Relaxed structures: Pd4Ag

In Pd4Ag, every Pd atom was replaced by Ni or Pt. Each began in the structure of Pd4Ag, and the atoms and the lattice relaxed within its symmetry.

Pd4Ag (R-3m), relaxed in PBEsol (our DFT code):
{"group": "R-3m", "cell": {"a": 2.753, "c": 34.086}, "sites": [["Ag", "3a", 0, 0, 0], ["Pd", "6c", 0, 0, 0.1996], ["Pd", "6c", 0, 0, 0.4013]]}

Pd4Ag (R-3m), relaxed in AM05 (VASP):
{"group": "R-3m", "cell": {"a": 2.748, "c": 34.044}, "sites": [["Ag", "3a", 0, 0, 0], ["Pd", "6c", 0, 0, 0.1995], ["Pd", "6c", 0, 0, 0.4014]]}

Pd4Ag (R-3m), relaxed in HSE06 (our DFT code):
{"group": "R-3m", "cell": {"a": 2.784, "c": 34.37}, "sites": [["Ag", "3a", 0, 0, 0], ["Pd", "6c", 0, 0, 0.1995], ["Pd", "6c", 0, 0, 0.4014]]}

Pd4Ag (R-3m), relaxed in HISS (our DFT code):
{"group": "R-3m", "cell": {"a": 2.786, "c": 34.307}, "sites": [["Ag", "3a", 0, 0, 0], ["Pd", "6c", 0, 0, 0.1995], ["Pd", "6c", 0, 0, 0.4014]]}

Ni4Ag (R-3m), spin-polarized, relaxed in AM05 (VASP):
{"group": "R-3m", "cell": {"a": 2.56, "c": 30.882}, "sites": [["Ag", "3a", 0, 0, 0], ["Ni", "6c", 0, 0, 0.198], ["Ni", "6c", 0, 0, 0.4064]]}

Ni4Ag (R-3m), spin-polarized, relaxed in r2SCAN (our DFT code):
{"group": "R-3m", "cell": {"a": 2.578, "c": 31.185}, "sites": [["Ag", "3a", 0, 0, 0], ["Ni", "6c", 0, 0, 0.1979], ["Ni", "6c", 0, 0, 0.407]]}

Ni4Ag (R-3m), spin-polarized, relaxed in HSE06 (our DFT code) (doubtful):
{"group": "R-3m", "cell": {"a": 2.629, "c": 31.893}, "sites": [["Ag", "3a", 0, 0, 0], ["Ni", "6c", 0, 0, 0.1977], ["Ni", "6c", 0, 0, 0.4062]]}

Ni4Ag (R-3m), spin-polarized, relaxed in HISS (our DFT code) (doubtful):
{"group": "R-3m", "cell": {"a": 2.641, "c": 32.18}, "sites": [["Ag", "3a", 0, 0, 0], ["Ni", "6c", 0, 0, 0.1984], ["Ni", "6c", 0, 0, 0.4052]]}

Pt4Ag (R-3m), relaxed in PBEsol (our DFT code):
{"group": "R-3m", "cell": {"a": 2.756, "c": 34.813}, "sites": [["Ag", "3a", 0, 0, 0], ["Pt", "6c", 0, 0, 0.1995], ["Pt", "6c", 0, 0, 0.4011]]}

Pt4Ag (R-3m), relaxed in HSE06 (our DFT code):
{"group": "R-3m", "cell": {"a": 2.752, "c": 35.412}, "sites": [["Ag", "3a", 0, 0, 0], ["Pt", "6c", 0, 0, 0.1993], ["Pt", "6c", 0, 0, 0.4013]]}

Pt4Ag (R-3m), relaxed in HISS (our DFT code):
{"group": "R-3m", "cell": {"a": 2.739, "c": 35.499}, "sites": [["Ag", "3a", 0, 0, 0], ["Pt", "6c", 0, 0, 0.1993], ["Pt", "6c", 0, 0, 0.4013]]}

Ni4Ag (R-3m), held on the lattice of Pd4Ag, spin-polarized, relaxed in PBEsol (our DFT code):
{"group": "R-3m", "cell": {"a": 2.753, "c": 34.086}, "sites": [["Ag", "3a", 0, 0, 0], ["Ni", "6c", 0, 0, 0.1965], ["Ni", "6c", 0, 0, 0.4128]]}

Ni4Ag (R-3m), held on the lattice of Pd4Ag, spin-polarized, relaxed in r2SCAN (our DFT code):
{"group": "R-3m", "cell": {"a": 2.778, "c": 34.384}, "sites": [["Ag", "3a", 0, 0, 0], ["Ni", "6c", 0, 0, 0.1963], ["Ni", "6c", 0, 0, 0.4129]]}

Ni4Ag (R-3m), held on the lattice of Pd4Ag, spin-polarized, relaxed in HSE06 (our DFT code) (doubtful):
{"group": "R-3m", "cell": {"a": 2.784, "c": 34.371}, "sites": [["Ag", "3a", 0, 0, 0], ["Ni", "6c", 0, 0, 0.1979], ["Ni", "6c", 0, 0, 0.4065]]}

Ni4Ag (R-3m), held on the lattice of Pd4Ag, spin-polarized, relaxed in HISS (our DFT code) (doubtful):
{"group": "R-3m", "cell": {"a": 2.786, "c": 34.309}, "sites": [["Ag", "3a", 0, 0, 0], ["Ni", "6c", 0, 0, 0.1983], ["Ni", "6c", 0, 0, 0.4036]]}
